Relaxed surfaces of TiO2 (I41/amd)

Miller indices refer to the conventional cell with roughly a = 3.8 Å, c = 9.6 Å. A slab's termination, or an adsorbate's site, needn't be the most stable one. Unless it was free, the lattice is the bulk crystal's, which may come from another functional.

A (100) slab with H2O added as an adsorbate (2 H, 33 O and 16 Ti atoms), relaxed in r2SCAN with the first 12 atoms held:
51
Lattice="7.5556 0 0 0 9.5837 0 0 0 20.3667" pbc="T T F"
O 1.882 0.387 5.978
O 5.66 0.387 5.979
O 3.772 2.016 5.978
O 7.55 2.016 5.978
O 1.882 4.206 6.051
O 5.659 4.206 6.051
O 3.772 7.78 6.051
O 7.55 7.781 6.051
Ti 7.548 0 6.308
Ti 1.886 2.404 6.308
Ti 5.663 2.403 6.307
Ti 3.77 9.582 6.308
Ti 1.88 4.783 7.8
Ti 5.659 4.798 7.776
O 5.66 6.772 7.84
Ti 3.77 7.182 7.774
Ti 7.553 7.181 7.773
O 3.768 5.199 7.862
O 7.55 5.202 7.853
O 1.883 6.773 7.853
O 1.886 2.745 8.061
O 5.664 2.737 8.062
O 3.772 9.242 8.061
O 7.547 9.244 8.061
O 5.669 4.446 9.795
O 3.779 7.533 9.793
O 7.541 7.529 9.79
O 1.865 4.436 9.853
O 1.884 0.407 10.003
O 5.662 0.412 10.019
O 3.776 1.983 10.008
O 7.551 1.982 10.019
Ti 3.766 0.006 10.079
Ti 7.554 0.007 10.078
Ti 1.887 2.409 10.087
Ti 5.664 2.388 10.082
Ti 5.656 4.792 11.542
Ti 3.768 7.188 11.542
Ti 7.55 7.188 11.538
Ti 1.887 4.772 11.653
O 1.905 2.928 11.821
O 5.659 2.988 11.816
O 0 8.986 11.809
O 3.762 8.989 11.809
O 3.782 5.17 11.877
O 7.53 5.175 11.924
O 1.88 6.798 11.856
O 5.657 6.808 11.875
O 1.835 4.556 13.935
H 2.132 3.639 14
H 0.89 4.521 14.124

A (100) slab with NH3 added as an adsorbate (3 H, 1 N, 32 O and 16 Ti atoms), relaxed in r2SCAN with the first 12 atoms held:
52
Lattice="7.5556 0 0 0 9.5837 0 0 0 20.3667" pbc="T T F"
O 1.882 0.387 5.978
O 5.66 0.387 5.979
O 3.772 2.016 5.978
O 7.55 2.016 5.978
O 1.882 4.206 6.051
O 5.659 4.206 6.051
O 3.772 7.78 6.051
O 7.55 7.781 6.051
Ti 7.548 0 6.308
Ti 1.886 2.404 6.308
Ti 5.663 2.403 6.307
Ti 3.77 9.582 6.308
Ti 5.659 4.788 7.784
O 5.661 6.76 7.818
Ti 3.771 7.171 7.769
Ti 7.551 7.172 7.768
Ti 1.88 4.77 7.856
O 3.767 5.188 7.88
O 7.552 5.188 7.879
O 1.883 6.753 7.861
O 1.881 2.698 8.061
O 5.667 2.743 8.067
O 3.776 9.248 8.058
O 7.548 9.25 8.058
O 5.661 4.459 9.825
O 3.801 7.536 9.766
O 7.523 7.539 9.764
O 1.879 4.344 9.905
O 1.888 0.396 9.981
O 5.665 0.44 10.024
O 0.012 2.006 10.034
O 3.765 2.005 10.02
Ti 1.889 2.515 9.998
Ti 0.023 0.03 10.062
Ti 3.752 0.026 10.064
Ti 5.665 2.398 10.098
Ti 3.777 7.188 11.506
Ti 7.549 7.192 11.504
Ti 5.661 4.792 11.579
O 5.664 2.983 11.835
O 1.886 6.806 11.777
O 5.666 6.817 11.831
O 0.027 8.984 11.796
O 3.751 8.981 11.796
O 1.908 2.855 11.931
O 3.797 5.181 11.984
O 7.534 5.177 11.984
Ti 1.879 4.855 12.099
H 1.821 2.236 12.659
N 1.874 4.785 13.996
H 1.044 4.699 14.567
H 2.705 4.673 14.561

A (100) slab with NH3 added as an adsorbate (3 H, 1 N, 32 O and 16 Ti atoms), relaxed in r2SCAN with the first 12 atoms held:
52
Lattice="7.5556 0 0 0 9.5837 0 0 0 20.3667" pbc="T T F"
O 1.882 0.387 5.978
O 5.66 0.387 5.979
O 3.772 2.016 5.978
O 7.55 2.016 5.978
O 1.882 4.206 6.051
O 5.659 4.206 6.051
O 3.772 7.78 6.051
O 7.55 7.781 6.051
Ti 7.548 0 6.308
Ti 1.886 2.404 6.308
Ti 5.663 2.403 6.307
Ti 3.77 9.582 6.308
Ti 1.88 4.777 7.807
Ti 5.658 4.798 7.775
O 5.661 6.771 7.84
Ti 0.001 7.179 7.771
Ti 3.769 7.179 7.772
O 3.768 5.199 7.858
O 7.551 5.2 7.858
O 1.883 6.772 7.853
O 1.885 2.741 8.06
O 5.662 2.736 8.063
O 3.774 9.243 8.062
O 7.544 9.243 8.061
O 5.659 4.448 9.793
O 3.775 7.53 9.788
O 7.549 7.53 9.788
O 1.88 4.427 9.858
O 1.882 0.406 9.999
O 5.66 0.416 10.019
O 3.773 1.985 10.018
O 7.549 1.984 10.017
Ti 0.002 0.011 10.075
Ti 3.761 0.011 10.076
Ti 1.883 2.424 10.091
Ti 5.661 2.388 10.082
Ti 5.658 4.796 11.538
Ti -0.001 7.189 11.532
Ti 3.769 7.189 11.533
Ti 1.88 4.761 11.688
O 1.883 2.921 11.83
O 5.662 2.994 11.819
O 0 8.987 11.808
O 3.763 8.987 11.809
O 3.787 5.177 11.901
O 7.532 5.178 11.901
O 1.883 6.802 11.886
O 5.66 6.814 11.879
N 1.883 4.541 13.966
H 1.068 3.989 14.207
H 2.703 3.992 14.196
H 1.886 5.384 14.525

A (100) slab (32 O and 16 Ti atoms), relaxed in r2SCAN with the first 12 atoms held:
48
Lattice="7.5556 0 0 0 9.5837 0 0 0 20.3667" pbc="T T F"
O 1.882 0.387 5.978
O 5.66 0.387 5.979
O 3.772 2.016 5.978
O 7.55 2.016 5.978
O 1.882 4.206 6.051
O 5.659 4.206 6.051
O 3.772 7.78 6.051
O 7.55 7.781 6.051
Ti 7.548 0 6.308
Ti 1.886 2.404 6.308
Ti 5.663 2.403 6.307
Ti 3.77 9.582 6.308
Ti 1.88 4.798 7.778
Ti 5.658 4.798 7.777
O 3.771 5.207 7.849
O 7.549 5.207 7.849
O 1.883 6.779 7.85
O 5.661 6.779 7.849
Ti 3.773 7.187 7.778
Ti 7.551 7.188 7.777
O 1.885 2.743 8.062
O 5.662 2.743 8.062
O 3.771 9.243 8.062
O 7.548 9.243 8.062
O 1.881 4.451 9.804
O 5.659 4.452 9.805
O 3.774 7.534 9.803
O 7.549 7.534 9.803
O 1.882 0.414 10.015
O 5.66 0.415 10.016
O 3.772 1.986 10.016
O 7.55 1.986 10.015
Ti 3.77 0.005 10.087
Ti 7.547 0.005 10.087
Ti 1.885 2.395 10.086
Ti 5.662 2.396 10.086
Ti 1.881 4.789 11.558
Ti 5.658 4.789 11.559
Ti 3.773 7.193 11.557
Ti 7.551 7.193 11.557
O 1.884 2.987 11.814
O 5.662 2.987 11.814
O 3.77 8.996 11.814
O 7.549 8.996 11.814
O 3.771 5.177 11.89
O 7.549 5.177 11.89
O 1.883 6.807 11.884
O 5.661 6.806 11.886
